Relaxed point defects in Ca3Si2O7 (P21/c)

Each is one defect in a periodic cell, named by the atoms that it adds and removes. Nearby atoms may have rearranged, and its site needn't be the most stable one. Unless it was free, the lattice is the bulk crystal's, which may come from another functional.

Co in place of one Si atom (Ca24CoO56Si15, charge -3, atomic moments summing to 2.1 μB), loosely relaxed in r2SCAN:
96
Lattice="5.2063 0 -9.1866 7.8582 -8.89 0.0058 -7.8582 -8.89 -0.0058" pbc="T T T"
Ca 7.439 -3.865 -9.121
Ca 7.647 -12.802 -8.82
O 5.105 -14.956 -8.593
O 5.276 -5.912 -8.574
Si 4.59 -11.492 -8.414
O 0.501 -8.082 -8.378
O 8.32 -7.885 -8.375
O 4.547 -9.859 -8.336
Si 4.677 -2.548 -8.35
O 4.477 -0.951 -8.245
O 1.296 -5.499 -7.891
O 9.044 -5.28 -7.869
O 3.37 -3.326 -7.878
O 3.161 -11.995 -7.812
O 5.789 -12.242 -7.661
Ca 2.21 -9.745 -7.709
Ca 9.952 -9.672 -7.668
Ca -1.924 -8.216 -7.669
O 8.536 -11.245 -7.614
Ca 6.022 -8.275 -7.613
O 0.416 -11.169 -7.533
Si 0.757 -6.895 -7.314
Si 8.589 -6.718 -7.301
O 5.846 -3.085 -7.278
Si -0.773 -11.238 -6.441
O 1.94 -7.594 -6.341
O 9.78 -7.434 -6.348
O -0.534 -6.873 -6.347
O 7.346 -6.594 -6.281
Co 7.03 -11.186 -6.186
Ca 1.789 -3.739 -6.177
Ca 5.683 -14.063 -6.134
Ca 1.843 -12.638 -6.104
Ca 5.553 -5.249 -6.095
O -3.348 -7.632 -5.964
O -1.219 -9.79 -5.893
O 4.514 -7.647 -5.93
O 6.745 -9.411 -5.849
O -0.311 -4.131 -5.594
O 3.297 -14.22 -5.452
O 3.272 -5.397 -5.453
Si 3.186 -15.822 -5.384
O -0.442 -12.389 -5.373
Si 3.16 -7.006 -5.359
O 2.432 -10.347 -5.215
O 2.628 -1.405 -5.213
Ca 0.322 -8.385 -4.689
Ca 8.144 -8.252 -4.662
Ca 4.945 -9.534 -4.599
Ca -3.093 -9.384 -4.543
O 2.837 -16.298 -3.862
O 2.749 -7.434 -3.843
O -2.262 -5.373 -3.786
O 5.639 -5.351 -3.796
Si 2.026 -1.855 -3.769
Si 2.003 -10.807 -3.715
O 1.887 -3.457 -3.677
O 1.854 -12.414 -3.626
Ca -0.532 -3.618 -3.509
O 8.507 -10.055 -3.322
O -1.481 -7.99 -3.305
O 0.611 -10.145 -3.248
O 6.322 -7.992 -3.238
Ca -0.515 -12.497 -3.11
O -2.277 -10.998 -3.053
Ca 3.335 -5.082 -3.05
Ca 3.358 -13.985 -2.973
O 5.687 -11.006 -2.885
O 3.183 -10.284 -2.664
Si -1.867 -6.526 -2.746
Si 5.979 -6.511 -2.725
O -4.707 -10.219 -2.648
O -0.515 -14.737 -2.008
O -0.556 -5.836 -1.954
Si -3.401 -10.951 -1.892
Si 4.476 -10.96 -1.82
Ca 7.122 -9.611 -1.557
O -3.022 -6.596 -1.613
O 4.818 -6.491 -1.6
Ca -0.791 -9.564 -1.536
Ca -4.774 -8.069 -1.454
Ca 3.118 -8.053 -1.46
O -3.815 -12.406 -1.334
O 4.114 -12.44 -1.293
O 1.991 -5.691 -1.283
O 1.978 -14.585 -1.186
O 0.761 -16.886 -0.963
O 0.749 -7.972 -0.948
Si 0.594 -6.366 -0.863
Si 0.566 -15.276 -0.85
O -0.597 -11.912 -0.824
O -3.043 -9.797 -0.827
O 4.8 -9.758 -0.796
O 0.034 -2.93 -0.639
Ca -2.192 -13.787 -0.086
Ca -2.163 -5.008 -0.106

Co in place of one Si atom (Ca24CoO56Si15, charge -2, atomic moments summing to 2.8 μB), loosely relaxed in r2SCAN:
96
Lattice="5.2063 0 -9.1866 7.8582 -8.89 0.0058 -7.8582 -8.89 -0.0058" pbc="T T T"
Ca 7.454 -3.892 -9.118
Ca 7.572 -12.773 -8.953
O 5.173 -14.92 -8.575
O 5.292 -5.899 -8.553
Si 4.59 -11.488 -8.382
O 0.458 -8.044 -8.371
O 8.318 -7.924 -8.373
Si 4.655 -2.546 -8.376
O 4.543 -9.861 -8.293
O 4.505 -0.941 -8.295
O 1.207 -5.43 -7.873
O 9.042 -5.306 -7.884
O 3.32 -3.266 -7.879
O 3.162 -12.021 -7.821
O 8.496 -11.224 -7.663
Ca 2.196 -9.746 -7.712
Ca 10.006 -9.687 -7.728
Ca -1.919 -8.208 -7.663
Ca 6.015 -8.259 -7.607
O 5.78 -12.196 -7.546
O 0.415 -11.184 -7.542
Si 0.741 -6.863 -7.313
Si 8.607 -6.749 -7.312
O 5.838 -3.085 -7.324
Si -0.787 -11.242 -6.463
O 1.96 -7.563 -6.387
O 9.82 -7.467 -6.391
Co 7.114 -11.195 -6.344
O -0.511 -6.832 -6.293
O 7.378 -6.633 -6.27
Ca 1.769 -3.752 -6.166
Ca 5.706 -14.092 -6.064
Ca 1.824 -12.666 -6.119
Ca 5.588 -5.25 -6.082
O -1.218 -9.791 -5.909
O -3.323 -7.649 -5.942
O 4.531 -7.602 -5.931
O 6.692 -9.459 -5.819
O 3.315 -14.231 -5.473
O 3.268 -5.365 -5.469
Si 3.198 -15.836 -5.398
O -0.473 -12.404 -5.397
Si 3.161 -6.973 -5.386
O -0.395 -3.926 -5.402
O 2.437 -10.347 -5.24
O 2.586 -1.434 -5.224
Ca 0.325 -8.384 -4.679
Ca 8.161 -8.272 -4.666
Ca 4.897 -9.412 -4.558
Ca -3.08 -9.411 -4.541
O 2.802 -16.301 -3.883
O 2.748 -7.431 -3.877
O -2.253 -5.386 -3.752
O 5.647 -5.348 -3.789
Si 2.027 -1.881 -3.761
O 1.864 -12.419 -3.657
Si 2.003 -10.812 -3.741
O 1.904 -3.483 -3.652
O 0.619 -10.148 -3.257
O 8.489 -10.103 -3.336
O -1.477 -8.004 -3.283
O 6.346 -7.982 -3.244
Ca -0.462 -3.667 -3.244
Ca -0.498 -12.497 -3.124
Ca 3.356 -14.003 -2.994
O -2.256 -11.004 -3.021
O 5.678 -11.023 -2.979
Ca 3.358 -5.093 -3.042
O 3.191 -10.279 -2.701
O -4.7 -10.22 -2.66
Si -1.875 -6.548 -2.715
Si 5.983 -6.507 -2.719
O -0.544 -14.715 -1.965
Si -3.403 -10.955 -1.881
Si 4.488 -10.973 -1.881
O -0.573 -5.841 -1.913
Ca 7.118 -9.588 -1.574
O -3.035 -6.607 -1.587
O 4.81 -6.516 -1.606
Ca -0.779 -9.574 -1.524
Ca -4.783 -8.07 -1.453
Ca 3.097 -8.06 -1.459
O -3.805 -12.413 -1.326
O 4.12 -12.441 -1.328
O 1.98 -5.697 -1.295
O 1.975 -14.574 -1.225
O 0.753 -16.878 -0.972
Si 0.575 -15.27 -0.852
O 4.825 -9.778 -0.85
O 0.742 -7.979 -0.926
O -0.462 -11.92 -0.779
O -3.048 -9.799 -0.818
Si 0.594 -6.374 -0.84
O -0.046 -2.976 -0.678
Ca -2.183 -13.806 -0.081
Ca -2.198 -5.004 -0.074

Co in place of one Si atom (Ca24CoO56Si15, atomic moments summing to 4.7 μB), loosely relaxed in r2SCAN:
96
Lattice="5.2063 0 -9.1866 7.8582 -8.89 0.0058 -7.8582 -8.89 -0.0058" pbc="T T T"
Ca 7.453 -12.782 -9.106
Ca 7.434 -3.921 -9.113
O 5.315 -14.811 -8.502
O 5.325 -5.891 -8.529
Si 4.615 -11.431 -8.368
O 0.447 -7.984 -8.356
O 8.189 -7.966 -8.433
Si 4.619 -2.518 -8.366
O 4.479 -9.823 -8.283
O 4.491 -0.91 -8.274
O 3.237 -12.097 -7.874
O 8.996 -5.362 -7.87
O 1.161 -5.343 -7.875
O 3.238 -3.187 -7.885
Ca 2.154 -9.715 -7.715
Ca 10.001 -9.707 -7.749
Ca -1.833 -8.237 -7.666
Ca 5.944 -8.218 -7.651
O 0.411 -11.211 -7.559
O 8.285 -11.201 -7.535
Si 8.56 -6.831 -7.351
O 5.818 -11.965 -7.34
Si 0.766 -6.8 -7.31
O 5.801 -3.071 -7.322
Si -0.791 -11.257 -6.474
Si 7.068 -11.248 -6.468
O 9.786 -7.625 -6.545
O 2.026 -7.517 -6.463
Ca 1.81 -12.653 -6.157
O -0.433 -6.752 -6.226
O 7.371 -6.759 -6.25
Ca 5.704 -14.144 -6.057
Ca 1.846 -3.766 -6.142
Ca 5.66 -5.262 -6.05
O -1.18 -9.798 -5.914
O 6.654 -9.792 -5.915
O -3.132 -7.644 -5.876
O 4.58 -7.634 -5.892
O 3.404 -14.109 -5.477
O 3.326 -5.362 -5.49
Co 3.195 -15.851 -5.39
O -0.481 -12.43 -5.415
O 7.382 -12.424 -5.413
Si 3.198 -6.971 -5.41
O 2.451 -10.349 -5.272
O 2.537 -1.462 -5.245
Ca 0.367 -8.356 -4.665
Ca 8.218 -8.34 -4.691
Ca -3.012 -9.48 -4.527
Ca 4.844 -9.427 -4.518
O 2.726 -7.436 -3.921
O 2.654 -16.313 -3.76
Si 2.005 -10.812 -3.773
O -2.182 -5.356 -3.781
O 5.687 -5.353 -3.768
Si 2.023 -1.914 -3.763
O 1.869 -12.42 -3.687
O 1.878 -3.522 -3.682
O 0.631 -10.143 -3.277
O 8.493 -10.131 -3.307
O -1.467 -7.991 -3.277
O 6.4 -7.989 -3.279
Ca -0.459 -12.527 -3.125
Ca -0.455 -3.628 -3.139
Ca 3.369 -13.99 -3.012
O -2.201 -11.034 -2.955
O 5.677 -11.019 -2.959
Ca 3.376 -5.109 -3.04
O -4.668 -10.27 -2.701
O 3.205 -10.271 -2.744
Si -1.867 -6.53 -2.724
Si 5.996 -6.533 -2.715
O -0.599 -14.719 -1.858
Si -3.397 -10.985 -1.862
Si 4.471 -10.969 -1.88
O -0.607 -5.804 -1.874
Ca -0.777 -9.567 -1.553
Ca 7.102 -9.553 -1.557
O -3.068 -6.574 -1.638
O 4.787 -6.583 -1.641
Ca 3.033 -8.071 -1.5
Ca -4.787 -8.086 -1.432
O 1.965 -14.567 -1.279
O -3.795 -12.446 -1.309
O 4.07 -12.425 -1.313
O 1.959 -5.696 -1.325
O 0.737 -16.86 -0.899
O 0.687 -7.965 -0.932
Si 0.588 -15.251 -0.811
O -3.071 -9.812 -0.808
O 4.782 -9.787 -0.833
Si 0.578 -6.359 -0.837
O -0.139 -11.89 -0.679
O -0.119 -2.974 -0.674
Ca -2.235 -13.892 -0.068
Ca -2.222 -4.978 -0.08

Co in place of one Si atom (Ca24CoO56Si15, charge +2, atomic moments summing to 0.9 μB), relaxed in r2SCAN:
96
Lattice="5.2063 0 -9.1866 7.8582 -8.89 0.0058 -7.8582 -8.89 -0.0058" pbc="T T T"
Ca 7.444 -12.822 -9.094
Ca 7.405 -3.892 -9.139
O 5.412 -14.828 -8.491
O 5.317 -5.912 -8.54
O 8.275 -7.979 -8.379
Si 4.614 -2.529 -8.362
Si 4.617 -11.449 -8.348
O 4.493 -9.84 -8.281
O 0.455 -8.002 -8.326
O 4.493 -0.916 -8.274
O 8.988 -5.317 -7.898
O 3.224 -3.185 -7.889
O 3.247 -12.108 -7.819
Ca 10.001 -9.762 -7.765
O 1.136 -5.359 -7.847
Ca 2.164 -9.71 -7.693
Ca -1.816 -8.251 -7.696
O 0.395 -11.196 -7.563
Ca 5.95 -8.233 -7.65
O 8.277 -11.214 -7.535
Si 8.57 -6.766 -7.366
O 5.822 -11.986 -7.326
Si 0.756 -6.816 -7.274
O 5.788 -3.079 -7.317
O 9.897 -7.569 -6.616
Si 7.068 -11.258 -6.464
Si -0.809 -11.248 -6.482
O 2.017 -7.518 -6.425
Ca 1.753 -12.634 -6.184
O -0.461 -6.795 -6.201
O 7.435 -6.74 -6.226
Ca 5.774 -14.113 -6.073
Ca 1.844 -3.783 -6.134
Ca 5.666 -5.26 -6.036
O -1.204 -9.785 -5.929
O 6.639 -9.804 -5.913
O 4.594 -7.63 -5.908
O -3.232 -7.642 -5.845
O 3.338 -14.234 -5.571
O 3.331 -5.368 -5.471
Co 3.164 -15.882 -5.445
O -0.495 -12.411 -5.414
O 7.388 -12.432 -5.404
Si 3.215 -6.978 -5.399
O 2.436 -10.328 -5.269
O 2.519 -1.389 -5.246
Ca 0.396 -8.395 -4.651
Ca 8.099 -8.403 -4.708
Ca -2.959 -9.565 -4.503
Ca 4.796 -9.441 -4.518
O 2.587 -16.258 -3.938
O 2.779 -7.471 -3.907
O 1.917 -12.459 -3.757
Si 2.012 -10.841 -3.779
O -2.206 -5.4 -3.817
O 5.705 -5.36 -3.757
Si 2.034 -1.88 -3.764
O 1.915 -3.488 -3.699
O 0.624 -10.214 -3.268
O 8.498 -10.126 -3.286
O -1.475 -8.03 -3.298
O 6.367 -8.007 -3.266
Ca -0.447 -12.555 -3.129
Ca -0.434 -3.631 -3.127
Ca 3.422 -13.958 -2.977
O 5.673 -11.047 -2.961
Ca 3.387 -5.1 -3.034
O -2.191 -11.056 -2.931
Si -1.865 -6.563 -2.75
O 3.201 -10.304 -2.743
O -4.639 -10.226 -2.718
Si 5.992 -6.543 -2.7
Si 4.472 -10.989 -1.879
O -0.611 -5.841 -1.895
O -0.593 -14.749 -1.839
Si -3.396 -10.977 -1.85
O -3.076 -6.596 -1.671
Ca 7.086 -9.552 -1.556
O 4.785 -6.565 -1.622
Ca -0.758 -9.593 -1.538
Ca 3.069 -8.085 -1.499
Ca -4.748 -8.114 -1.364
O 1.987 -14.607 -1.33
O -3.819 -12.429 -1.303
O 4.072 -12.442 -1.295
O 1.954 -5.696 -1.331
O 0.766 -16.888 -0.898
O 0.726 -7.983 -0.917
Si 0.613 -15.276 -0.821
O -3.067 -9.808 -0.793
O 4.78 -9.799 -0.839
Si 0.58 -6.373 -0.849
O -0.175 -11.939 -0.659
O -0.12 -2.983 -0.669
Ca -2.234 -13.84 -0.108
Ca -2.231 -5.016 -0.06

Cu in place of one Ca atom (Ca23CuO56Si16, charge -1), loosely relaxed in r2SCAN:
96
Lattice="5.2063 0 -9.1866 7.8582 -8.89 0.0058 -7.8582 -8.89 -0.0058" pbc="T T T"
Cu 7.785 -12.826 -9.057
Ca 7.385 -3.964 -9.116
O 5.503 -5.847 -8.517
O 5.1 -14.866 -8.445
O 8.315 -7.995 -8.384
Si 4.592 -2.498 -8.352
Si 4.476 -11.405 -8.326
O 4.434 -9.783 -8.276
O 0.476 -8.033 -8.318
O 4.478 -0.884 -8.289
O 8.982 -5.35 -7.884
O 3.173 -3.125 -7.923
O 3.082 -11.995 -7.768
O 8.16 -11.362 -7.765
Ca 9.925 -9.77 -7.78
O 1.416 -5.482 -7.789
Ca 2.069 -9.766 -7.692
Ca 6.012 -8.247 -7.676
O 0.288 -11.229 -7.593
Ca -1.899 -8.179 -7.62
Si 0.816 -6.861 -7.263
Si 8.628 -6.818 -7.324
O 5.612 -11.923 -7.234
O 5.683 -3.059 -7.224
Si 7.023 -11.321 -6.596
Si -0.856 -11.26 -6.454
O 9.915 -7.502 -6.485
O 2.001 -7.612 -6.321
O -0.439 -6.753 -6.245
O 7.439 -6.787 -6.223
Ca 1.82 -3.835 -6.184
Ca 5.666 -14.131 -6.096
Ca 1.757 -12.694 -6.099
O 6.776 -9.818 -6.02
O 4.623 -7.623 -5.961
Ca 5.7 -5.291 -6.043
O -1.214 -9.788 -5.889
O -3.264 -7.607 -5.84
O 3.318 -14.23 -5.465
O 7.395 -12.438 -5.488
O 3.343 -5.397 -5.469
Si 3.195 -15.835 -5.398
O -0.511 -12.416 -5.388
Si 3.247 -7.009 -5.391
O 2.231 -10.328 -5.282
O 2.369 -1.433 -5.311
Ca 0.37 -8.456 -4.676
Ca 8.321 -8.384 -4.699
Ca -3.03 -9.406 -4.503
Ca 4.977 -9.361 -4.532
O 2.676 -16.309 -3.919
O 2.935 -7.491 -3.869
Si 1.989 -10.819 -3.752
O -2.136 -5.34 -3.789
O 5.722 -5.333 -3.754
Si 1.995 -1.926 -3.802
O 1.852 -12.425 -3.681
O 1.879 -3.534 -3.73
O -1.446 -7.988 -3.276
O 6.493 -7.94 -3.283
O 8.502 -10.146 -3.245
Ca -0.471 -3.62 -3.186
Ca -0.461 -12.485 -3.058
O 0.662 -10.144 -3.14
Ca 3.421 -5.109 -3.061
O -2.211 -10.998 -2.98
O 5.791 -10.899 -3.002
Ca 3.313 -13.983 -2.95
O 3.293 -10.305 -2.854
O -4.655 -10.265 -2.796
Si -1.862 -6.524 -2.736
Si 6.082 -6.491 -2.692
Si 4.553 -10.958 -1.954
O -0.496 -14.651 -1.885
Si -3.414 -10.976 -1.898
O -0.623 -5.835 -1.817
O -3.099 -6.584 -1.688
O 4.887 -6.567 -1.601
O 4.289 -12.458 -1.462
Ca -0.809 -9.56 -1.497
Ca 7.152 -9.475 -1.525
Ca 3.111 -8.071 -1.496
Ca -4.775 -8.111 -1.411
O 1.985 -5.731 -1.41
O -3.846 -12.425 -1.347
O 1.979 -14.321 -0.997
O 0.823 -16.724 -0.887
O 4.79 -9.784 -0.873
O 0.729 -7.976 -0.894
O -3.142 -9.801 -0.829
Si 0.623 -6.368 -0.84
Si 0.602 -15.114 -0.702
O -0.555 -11.911 -0.67
O -0.089 -2.97 -0.634
Ca -2.216 -13.784 -0.062
Ca -2.254 -4.932 -0.135

Cu in place of one Ca atom (Ca23CuO56Si16, charge +1), loosely relaxed in r2SCAN:
96
Lattice="5.2063 0 -9.1866 7.8582 -8.89 0.0058 -7.8582 -8.89 -0.0058" pbc="T T T"
Ca 7.389 -3.904 -9.133
O 5.376 -5.869 -8.489
O 5.113 -14.844 -8.436
O 0.462 -7.986 -8.397
O 8.294 -7.977 -8.372
Si 4.598 -2.469 -8.382
O 4.509 -9.861 -8.337
O 4.496 -0.85 -8.336
Si 4.651 -11.459 -8.188
O 3.191 -12.098 -8.066
O 7.821 -11.282 -7.972
O 3.177 -3.077 -7.916
Ca 2.129 -9.707 -7.772
O 1.328 -5.417 -7.805
O 8.942 -5.341 -7.845
Ca 9.95 -9.702 -7.732
Ca 6.001 -8.247 -7.651
O 0.39 -11.191 -7.608
Ca -1.87 -8.175 -7.638
Si 0.798 -6.837 -7.313
Si 8.59 -6.815 -7.293
O 5.747 -3.014 -7.304
O 5.46 -11.869 -6.812
Si 6.999 -11.3 -6.519
Si -0.795 -11.234 -6.508
O 9.888 -7.505 -6.468
O 2.005 -7.612 -6.421
O -0.445 -6.765 -6.268
Ca 1.855 -12.649 -6.191
O 7.396 -6.804 -6.205
Ca 1.909 -3.865 -6.158
Ca 5.659 -14.186 -6.055
Ca 5.685 -5.283 -6.093
O 6.853 -9.79 -5.963
O -1.157 -9.776 -5.916
O 4.579 -7.759 -5.889
O -3.274 -7.639 -5.846
O 3.325 -14.244 -5.494
O -0.463 -12.433 -5.483
O 7.561 -12.413 -5.518
O 3.381 -5.447 -5.519
Si 3.189 -15.852 -5.402
Si 3.214 -7.054 -5.409
O 2.294 -1.439 -5.355
O 2.509 -10.37 -5.286
Ca 8.299 -8.377 -4.658
Ca 0.405 -8.312 -4.655
Ca 4.905 -9.562 -4.571
Ca -2.916 -9.414 -4.501
O 2.688 -16.273 -3.902
O 2.718 -7.452 -3.906
Si 2.018 -10.8 -3.793
O 5.714 -5.368 -3.815
O -2.159 -5.315 -3.777
Si 2.015 -1.934 -3.827
O 1.873 -12.409 -3.717
O 1.914 -3.542 -3.738
Ca -0.44 -12.584 -3.263
O 0.643 -10.134 -3.287
O 6.468 -7.981 -3.257
O 8.543 -10.163 -3.192
O -1.468 -7.96 -3.247
Ca 3.375 -5.146 -3.075
Ca -0.412 -3.63 -3.148
Ca 3.344 -13.973 -3.042
O -2.072 -11.068 -2.867
O 5.627 -11.14 -2.859
O -4.548 -10.303 -2.902
O 3.195 -10.261 -2.732
Si -1.886 -6.492 -2.711
Si 6.021 -6.52 -2.734
Si -3.375 -11.011 -1.906
O -0.629 -14.604 -1.847
Si 4.409 -10.942 -1.812
O -0.642 -5.804 -1.818
O 4.791 -6.596 -1.685
O -3.138 -6.52 -1.676
Ca -0.762 -9.522 -1.552
Ca 7.128 -9.475 -1.53
Ca -4.745 -8.153 -1.489
Ca 3.035 -8.056 -1.485
O -3.841 -12.448 -1.358
O 1.944 -5.691 -1.346
O 3.89 -12.368 -1.168
O 1.839 -14.098 -1.092
O 0.873 -16.608 -0.982
O -3.126 -9.797 -0.869
O 0.704 -7.951 -0.891
O 4.768 -9.746 -0.812
Si 0.577 -6.343 -0.807
Si 0.529 -15.047 -0.726
O -0.123 -2.966 -0.669
O 0.347 -12.03 -0.283
Cu 2.164 -12.481 -0.198
Ca -2.339 -13.984 -0.06
Ca -2.272 -4.932 -0.081

Cu in place of one Ca atom (Ca23CuO56Si16, charge +3, atomic moments summing to 1.9 μB), loosely relaxed in r2SCAN:
96
Lattice="5.2063 0 -9.1866 7.8582 -8.89 0.0058 -7.8582 -8.89 -0.0058" pbc="T T T"
Ca 7.302 -12.808 -9.137
O -2.653 -8.743 -8.733
O 5.169 -5.17 -8.638
Si 4.82 -3.469 -8.544
O 5.522 -14.809 -8.356
O 8.266 -8.024 -8.404
Si 4.596 -11.477 -8.343
O 4.5 -9.868 -8.321
O 0.097 -7.994 -8.244
O 3.295 -3.286 -8.129
O 8.976 -5.356 -7.9
O 3.198 -12.089 -7.83
O 0.941 -5.363 -7.832
Ca 2.201 -9.761 -7.656
Ca 9.956 -9.735 -7.746
O 0.416 -11.182 -7.551
O 8.258 -11.23 -7.604
Ca 6.007 -8.354 -7.553
Si 8.585 -6.828 -7.366
O 5.785 -11.971 -7.284
O 5.778 -3.065 -7.29
Cu -1.692 -8.057 -7.22
Si 0.623 -6.816 -7.245
Si 7.094 -11.294 -6.475
Si -0.823 -11.179 -6.529
O 9.849 -7.552 -6.513
O 1.975 -7.482 -6.539
O 7.369 -6.767 -6.292
Ca 1.905 -3.769 -6.197
Ca 1.791 -12.671 -6.102
O -3.25 -7.724 -6.082
O -0.544 -6.842 -6.102
Ca 5.643 -14.076 -6.047
O -1.249 -9.662 -6.048
O 6.704 -9.85 -5.865
O 4.538 -7.708 -5.926
Ca 5.753 -5.218 -5.889
O 3.312 -14.315 -5.578
O 3.399 -5.373 -5.56
Si 3.229 -15.924 -5.538
O 7.446 -12.491 -5.458
Si 3.184 -6.975 -5.468
O -0.532 -12.229 -5.341
O 2.512 -1.491 -5.346
O 2.368 -10.297 -5.21
Ca 8.228 -8.382 -4.714
Ca 0.484 -8.402 -4.605
Ca 4.852 -9.458 -4.471
Ca -3.028 -9.357 -4.476
O 2.898 -16.448 -4.029
O 2.659 -7.39 -3.976
O -2.266 -5.367 -3.819
O 1.925 -3.537 -3.757
Si 2.066 -1.932 -3.835
O 1.857 -12.407 -3.651
Si 2.017 -10.796 -3.695
O 5.797 -5.369 -3.668
O 8.567 -10.122 -3.316
O -1.369 -7.944 -3.296
O 6.434 -8.031 -3.233
Ca -0.406 -3.664 -3.215
Ca 3.301 -14.09 -3.125
O 0.706 -10.079 -3.084
Ca 3.385 -5.128 -3.081
Ca -0.47 -12.464 -3.038
O 5.68 -11.133 -2.931
O -2.091 -10.876 -2.93
O -4.6 -10.299 -2.787
Si -1.891 -6.518 -2.769
O 3.261 -10.251 -2.718
Si 5.988 -6.6 -2.637
Si 4.468 -11.039 -1.856
Si -3.327 -10.947 -1.9
O -0.724 -5.676 -1.877
O -3.115 -6.693 -1.711
O 4.707 -6.623 -1.653
O -0.661 -14.863 -1.644
Ca 7.095 -9.753 -1.61
Ca -0.805 -9.413 -1.48
Ca -4.799 -8.195 -1.458
Ca 2.942 -8.033 -1.474
O 3.93 -12.483 -1.351
O -3.642 -12.449 -1.404
O 1.95 -14.845 -1.334
O 1.904 -5.598 -1.312
O 4.875 -9.909 -0.777
O -3.147 -9.797 -0.774
Si 0.467 -6.075 -0.807
O 0.632 -17.011 -0.715
Si 0.577 -15.302 -0.669
O 0.16 -2.893 -0.747
O -0.168 -12.048 -0.619
O 0.441 -7.652 -0.556
Ca -2.646 -5.095 -0.181
Ca -2.249 -13.883 -0.061
Ca 2.471 -3.779 -0.017

Cu in place of one Ca atom (Ca23CuO56Si16, charge -3), loosely relaxed in r2SCAN:
96
Lattice="5.2063 0 -9.1866 7.8582 -8.89 0.0058 -7.8582 -8.89 -0.0058" pbc="T T T"
Ca 7.398 -3.966 -9.119
O 5.244 -14.893 -8.463
O 5.665 -5.727 -8.461
O 8.338 -7.918 -8.426
Si 4.613 -2.547 -8.386
Si 4.566 -11.432 -8.31
O 0.465 -8.041 -8.293
O 4.442 -0.936 -8.28
O 4.376 -9.819 -8.199
O 3.209 -3.231 -8.025
Ca 9.961 -9.696 -7.901
O 9.013 -5.322 -7.858
O 3.219 -12.08 -7.653
Ca 2.096 -9.795 -7.678
Ca 6.074 -8.371 -7.744
O 1.29 -5.463 -7.66
O 0.287 -11.248 -7.589
Ca -1.914 -8.242 -7.622
O 5.782 -11.957 -7.295
O 8.453 -11.179 -7.314
Si 8.644 -6.793 -7.329
Si 0.765 -6.884 -7.207
O 5.68 -3.078 -7.222
Si -0.861 -11.289 -6.451
Si 7.093 -11.303 -6.48
O 9.934 -7.529 -6.527
O 1.992 -7.613 -6.306
O -0.488 -6.845 -6.186
O 7.479 -6.793 -6.205
Ca 1.877 -3.79 -6.154
Ca 5.698 -14.131 -6.1
Ca 1.764 -12.715 -6.107
Ca 5.709 -5.324 -6.068
O 4.625 -7.618 -6.014
O -1.24 -9.826 -5.882
O 6.684 -9.827 -5.914
O -3.253 -7.648 -5.86
O 3.318 -14.28 -5.47
O 3.365 -5.403 -5.456
Si 3.207 -15.885 -5.423
O 7.354 -12.492 -5.404
O -0.522 -12.45 -5.39
O 2.106 -10.355 -5.353
Si 3.26 -7.014 -5.406
O 2.665 -1.485 -5.183
Ca 0.34 -8.499 -4.693
Ca 8.312 -8.403 -4.716
Ca -3.06 -9.43 -4.47
Ca 4.983 -9.304 -4.508
O 2.676 -16.388 -3.965
O 2.974 -7.512 -3.883
Si 1.958 -10.842 -3.809
O -2.124 -5.386 -3.792
O 1.834 -12.449 -3.721
O 5.74 -5.363 -3.743
O 1.91 -3.555 -3.686
Si 2.072 -1.95 -3.742
O 8.532 -10.163 -3.328
O 6.512 -7.955 -3.284
O 0.622 -10.18 -3.209
O -1.371 -7.978 -3.222
Ca -0.456 -3.654 -3.154
O 3.342 -10.311 -3.058
Ca 3.285 -14.03 -3.001
Ca -0.476 -12.508 -3.048
O -2.244 -11.026 -2.982
O 5.819 -10.923 -3.041
Ca 3.446 -5.135 -3.039
Si -1.851 -6.531 -2.698
Si 6.072 -6.525 -2.671
O -4.699 -10.292 -2.611
Si 4.524 -10.958 -2.05
O -0.511 -14.709 -1.849
Si -3.379 -10.992 -1.827
O -3.127 -6.64 -1.713
O -0.723 -5.731 -1.709
O 4.226 -12.453 -1.603
Ca 7.153 -9.572 -1.565
O 4.859 -6.603 -1.605
Ca 2.974 -8.17 -1.489
O 1.917 -5.68 -1.481
Ca -0.685 -9.605 -1.44
Ca -4.832 -8.098 -1.398
O -3.792 -12.457 -1.291
O 2.062 -14.736 -1.24
O 4.812 -9.77 -0.986
O 0.601 -7.855 -0.863
O 0.717 -16.889 -0.833
O -3.062 -9.816 -0.782
Si 0.579 -6.259 -0.8
Si 0.64 -15.252 -0.748
O -0.689 -11.985 -0.667
O 0.038 -2.904 -0.66
Cu 1.957 -10.762 -0.296
Ca -2.655 -4.926 -0.177
Ca -2.159 -13.795 -0.039
